Relaxed surfaces of FeTi2S4 (C2/m)

Miller indices refer to the conventional cell with roughly a = 12.9 Å, b = 3.4 Å, c = 5.9 Å, beta = 116.9°. A slab's termination, or an adsorbate's site, needn't be the most stable one. Unless it was free, the lattice is the bulk crystal's, which may come from another functional.

A (001) slab (2 Fe, 8 S and 4 Ti atoms, net moment 4.8 μB), relaxed in r2SCAN:
14
Lattice="3.4408 0 0 1.7204 6.4895 0 0 0 23.117" pbc="T T F"
S 1.72 3.726 7.28
S 3.441 0.553 7.8
Ti 3.441 5.337 7.871
Fe 3.441 2.763 8.835
S 3.441 4.91 10.106
Ti 3.441 0.19 10.283
S 1.72 1.95 10.429
S 1.72 6.326 12.688
Ti 1.72 1.596 12.834
S 3.441 3.366 13.011
Fe 3.441 5.513 14.282
Ti 3.441 2.938 15.246
S 1.72 1.233 15.317
S 1.72 4.549 15.837

A (31-1) slab (8 Fe, 32 S and 16 Ti atoms, net moment 16.4 μB), relaxed in r2SCAN:
56
Lattice="6.7121 0 0 3.148 13.3335 0 0 0 25.2942" pbc="T T F"
S 2.228 0.615 8.214
S 1.323 3.9 8.227
S 7.136 7.268 8.319
S 6.221 10.51 8.346
S 5.359 1.461 8.693
S 2.723 11.345 8.706
Ti 3.273 2.76 8.853
S 4.469 4.815 8.851
S 3.573 8.042 8.856
Ti 8.179 9.304 8.872
Ti 7.299 12.589 8.893
Ti 2.348 5.954 8.956
Fe 0.31 0.023 9.335
Fe 5.736 8.613 9.764
Fe 0.88 2.312 9.907
S 2.995 2.565 11.134
S 7.016 12.523 11.147
Ti 5.17 1.229 11.175
S 2.053 5.876 11.206
S 7.94 9.235 11.168
Ti 9.23 11.42 11.19
Ti 4.262 4.776 11.307
Ti 3.345 7.953 11.397
S 5.49 6.832 11.49
S 4.574 10.1 11.507
S 0.598 0.148 11.576
S 6.31 3.452 11.559
Fe 6.683 10.696 12.625
Fe 1.775 4.017 12.669
S 4.712 1.232 13.719
S 8.86 11.261 13.735
S 3.884 4.614 13.787
S 2.968 7.881 13.804
Ti 5.112 6.76 13.898
Ti 4.196 9.937 13.987
Ti 0.14 0.15 14.119
S 1.442 2.19 14.148
Ti 5.94 3.293 14.104
S 7.23 5.478 14.126
S 6.405 8.837 14.088
S 5.463 12.148 14.16
Fe 7.578 12.401 15.387
Fe 2.722 6.1 15.53
Fe 5 1.357 15.959
Ti 6.11 8.759 16.338
Ti 1.159 2.124 16.402
Ti 6.991 5.41 16.422
S 4.885 6.671 16.438
S 3.988 9.898 16.444
Ti 5.184 11.954 16.441
S 5.735 3.368 16.588
S 9.811 13.252 16.601
S 2.237 4.203 16.948
S 8.033 7.445 16.975
S 3.082 0.764 17.08
S 7.135 10.813 17.068

A (100) slab (4 Fe, 16 S and 8 Ti atoms, net moment 8.3 μB), relaxed in r2SCAN:
28
Lattice="6.8816 0 0 3.4408 5.9818 0 0 0 26.2165" pbc="T T F"
Fe 3.441 5.966 7.951
S 6.882 2.059 8.701
S 3.441 1.997 8.771
S 5.223 4.978 8.779
S 8.54 4.978 8.779
Ti 1.742 2.957 10.173
Ti 5.14 2.957 10.173
Ti 3.441 0.104 10.254
Ti 6.882 0.063 10.361
S 6.882 3.992 11.622
S 1.736 1.046 11.686
S 5.145 1.046 11.686
S 3.441 3.989 11.657
Fe 5.181 2.993 13.108
Fe 8.582 2.993 13.108
S 5.145 4.939 14.53
S 8.618 4.939 14.53
S 3.441 1.996 14.56
S 6.882 1.993 14.595
Ti 6.882 5.922 15.855
Ti 1.742 3.029 16.043
Ti 5.14 3.029 16.043
Ti 3.441 5.881 15.963
S 1.658 1.007 17.438
S 5.223 1.007 17.438
S 3.441 3.988 17.445
S 6.882 3.926 17.516
Fe 3.441 0.019 18.266

A (201) slab (4 Fe, 16 S and 8 Ti atoms, net moment 8.3 μB), relaxed in r2SCAN:
28
Lattice="3.4408 0 0 1.7204 10.6629 0 0 0 27.2877" pbc="T T F"
S 1.72 4.771 7.323
S 1.72 1.631 8.205
Ti 3.441 3.358 8.212
S 3.441 7.715 8.777
Fe 3.441 10.124 9.057
Ti 1.72 6.069 9.458
S 3.441 4.398 10.282
S 1.72 10.104 10.599
Ti 3.441 8.359 11.157
S 1.72 6.814 11.808
S 1.72 2.045 12.124
Fe 1.72 4.443 12.09
Ti 3.441 0.513 12.86
S 3.441 9.444 13.433
S 3.441 4.472 13.854
Ti 1.72 2.74 14.428
S 3.441 1.209 15.164
Fe 1.72 9.473 15.198
S 1.72 7.102 15.479
Ti 3.441 5.557 16.131
S 1.72 3.812 16.689
S 3.441 9.518 17.006
Ti 1.72 7.847 17.83
Fe 3.441 3.792 18.231
S 3.441 6.201 18.511
S 3.441 1.622 19.083
Ti 3.441 10.558 19.076
S 1.72 9.145 19.965

A (40-1) slab (4 Fe, 16 S and 8 Ti atoms, net moment 8.2 μB), relaxed in r2SCAN:
28
Lattice="3.4408 0 0 1.7204 10.6601 0 0 0 29.4043" pbc="T T F"
S 1.714 8.59 8.645
S 3.428 4.82 8.748
Ti 3.431 7.049 9.493
Fe 1.722 10.545 9.934
S 1.697 1.585 10.29
Ti 1.705 4.325 10.436
S 1.71 6.651 11.11
S 1.727 9.737 12.072
Ti 3.438 1.512 12.199
S 3.431 3.987 12.234
Fe 1.71 5.532 13.208
Ti 3.445 9.758 13.768
S 1.715 1.513 13.937
S 3.436 7.221 13.883
S 1.726 4.705 15.467
S 1.726 9.657 15.521
Ti 1.716 7.12 15.636
Fe 1.731 0.686 16.197
S 3.45 2.231 17.17
Ti 3.444 4.706 17.206
S 3.434 7.141 17.332
S 3.452 10.228 18.294
Ti 1.736 1.893 18.968
S 1.743 4.633 19.115
Fe 3.439 6.333 19.471
Ti 1.73 9.829 19.911
S 3.453 1.398 20.657
S 3.447 8.289 20.759

A (101) slab (5 Fe, 20 S and 10 Ti atoms, net moment 10.7 μB), relaxed in r2SCAN with the first 11 atoms held:
35
Lattice="3.4408 0 0 0 16.6084 0 0 0 23.7125" pbc="T T F"
S 1.72 0.54 10.141
S 1.72 8.949 10.105
S 0 6.241 11.498
S 0 14.441 11.534
Ti 1.72 12.659 11.833
Ti 1.72 4.581 11.879
Fe 0 8.62 11.856
S 0 2.8 12.179
S 0 11 12.215
S 1.72 0.092 13.572
S 1.72 8.292 13.608
S 0 2.045 7.31
S 0 9.923 7.323
S 0 6.656 7.516
Ti 1.72 0.368 7.868
Ti 1.72 8.353 7.87
S 0 15.271 7.851
Fe 0 4.379 7.968
S 1.72 12.392 9.373
S 1.72 4.05 9.485
Ti 0 10.724 9.724
Fe 1.72 14.772 9.684
Ti 0 2.275 9.797
Ti 0 14.966 13.916
Fe 1.72 2.469 14.029
Ti 0 6.516 13.988
S 1.72 13.191 14.228
S 1.72 4.848 14.34
Fe 0 12.862 15.744
Ti 1.72 0.264 15.845
Ti 1.72 8.887 15.842
S 0 1.97 15.862
S 0 10.585 16.197
S 0 7.318 16.389
S 0 15.195 16.403
